Relaxed point defects in Sc3PdCu8 (R-3m)

Each is one defect in a periodic cell, named by the atoms that it adds and removes. Nearby atoms may have rearranged, and its site needn't be the most stable one. Unless it was free, the lattice is the bulk crystal's, which may come from another functional.

One Sc vacancy (Cu32Pd4Sc11), relaxed in r2SCAN:
47
Lattice="9.8013 0 0 -4.9006 8.4882 0 4.9006 -2.8294 8.3476" pbc="T T T"
Cu 2.416 1.395 0.033
Cu 7.385 1.395 0.033
Cu 4.901 2.829 0.045
Cu 4.901 5.698 0.033
Sc 9.801 0 0.059
Cu 2.463 -0.001 2.04
Cu 7.338 -0.001 2.04
Cu 1.231 2.134 2.04
Cu 3.653 2.109 2.035
Cu 6.148 2.109 2.035
Cu 8.571 2.134 2.04
Cu 0 4.262 2.012
Cu 4.901 4.27 2.035
Cu -1.209 6.357 2.012
Cu 1.209 6.357 2.012
Cu 3.668 6.356 2.04
Cu 6.133 6.356 2.04
Sc 4.901 0.073 3.557
Sc 2.513 4.208 3.557
Sc 7.288 4.208 3.557
Pd 4.901 2.829 4.173
Pd 0 2.914 4.177
Pd -2.377 7.031 4.177
Pd 2.377 7.031 4.177
Sc 2.175 1.256 4.711
Sc 7.626 1.256 4.711
Sc 4.901 5.976 4.711
Sc 0 5.659 4.901
Cu 3.679 -0.682 6.328
Cu 6.123 -0.682 6.328
Cu 4.901 1.407 6.278
Cu 1.249 3.527 6.328
Cu 3.668 3.541 6.278
Cu 6.133 3.541 6.278
Cu 8.552 3.527 6.328
Cu 2.471 5.643 6.328
Cu 7.33 5.643 6.328
Cu 8.579 -0.706 6.406
Cu 11.024 -0.706 6.406
Cu 9.801 1.412 6.406
Cu 4.901 -0.001 8.337
Sc 2.472 1.427 8.281
Sc 7.33 1.427 8.281
Cu 4.901 2.829 8.338
Cu 2.45 4.244 8.337
Cu 7.352 4.244 8.337
Sc 4.901 5.634 8.281

One Pd vacancy (Cu32Pd3Sc12), relaxed in r2SCAN:
47
Lattice="9.8013 0 0 -4.9006 8.4882 0 4.9006 -2.8294 8.3476" pbc="T T T"
Sc 0 0 0
Sc 4.901 0 0
Cu 2.452 1.416 0.008
Cu 7.349 1.416 0.008
Cu 4.901 2.829 0.023
Sc -2.45 4.244 0
Sc 2.45 4.244 0
Cu 4.901 5.657 0.008
Cu 2.464 0.022 2.03
Cu 7.337 0.022 2.03
Cu 1.251 2.123 2.03
Cu 8.55 2.123 2.03
Cu 0 4.257 2.013
Cu 3.688 6.343 2.03
Cu 6.114 6.343 2.03
Cu -1.214 6.36 2.013
Cu 1.214 6.36 2.013
Cu 3.685 2.127 2.103
Cu 6.117 2.127 2.103
Cu 4.901 4.234 2.103
Sc 9.801 0 3.448
Sc 4.901 -0.035 3.483
Sc 2.42 4.261 3.483
Sc 7.381 4.261 3.483
Pd 2.45 -1.415 4.174
Pd 7.351 -1.415 4.174
Pd 0 2.829 4.174
Sc 2.42 1.397 4.864
Sc 7.381 1.397 4.864
Sc 0 5.659 4.9
Sc 4.901 5.694 4.864
Cu 4.901 1.425 6.245
Cu 3.685 3.532 6.245
Cu 6.117 3.532 6.245
Cu 3.688 -0.684 6.318
Cu 6.114 -0.684 6.318
Cu 8.588 -0.701 6.334
Cu 11.015 -0.701 6.334
Cu 9.801 1.401 6.334
Cu 1.251 3.536 6.318
Cu 8.55 3.536 6.318
Cu 2.464 5.637 6.318
Cu 7.337 5.637 6.318
Cu 4.901 0.002 8.34
Cu 4.901 2.829 8.325
Cu 2.452 4.243 8.34
Cu 7.349 4.243 8.34

One Cu vacancy (Cu31Pd4Sc12), relaxed in r2SCAN:
47
Lattice="9.8013 0 0 -4.9006 8.4882 0 4.9006 -2.8294 8.3476" pbc="T T T"
Cu 7.346 1.399 0.026
Cu 4.886 2.842 0.019
Sc -2.423 4.228 0.027
Cu 4.923 5.646 0.01
Cu 0.011 5.671 0.026
Cu -2.469 7.08 0.019
Cu 2.381 1.455 0.053
Cu 0.059 2.796 0.053
Cu 7.352 0.022 2.039
Cu 2.401 0.067 2.031
Cu 3.593 2.131 2.031
Cu 6.124 2.122 2.038
Cu 8.586 2.123 2.031
Cu 0.004 4.234 2.031
Cu 4.881 4.26 2.045
Cu -1.226 6.368 2.038
Cu 1.206 6.355 2.039
Cu 3.675 6.366 2.019
Cu 6.102 6.375 2.045
Sc 4.868 0.019 3.468
Sc 9.815 0.028 3.481
Sc 2.433 4.218 3.481
Sc 7.345 4.248 3.494
Pd 0.068 2.79 4.132
Pd 2.445 -1.376 4.183
Pd 7.35 -1.414 4.183
Pd 4.864 2.815 4.183
Sc 7.344 1.396 4.855
Sc 0.012 5.674 4.855
Sc 4.88 5.671 4.876
Sc 2.474 1.401 4.981
Cu 6.113 -0.7 6.339
Cu 8.58 -0.699 6.345
Cu 9.803 1.396 6.319
Cu 1.242 3.545 6.319
Cu 6.151 3.536 6.301
Cu 8.581 3.534 6.306
Cu 7.364 5.637 6.301
Cu 2.445 5.651 6.345
Cu 3.693 -0.709 6.368
Cu 11.007 -0.72 6.358
Cu 4.911 1.4 6.368
Cu 3.677 3.56 6.358
Sc 9.771 -2.812 8.336
Sc 7.368 1.455 8.299
Cu 7.323 4.26 8.334
Sc 9.775 5.624 8.299
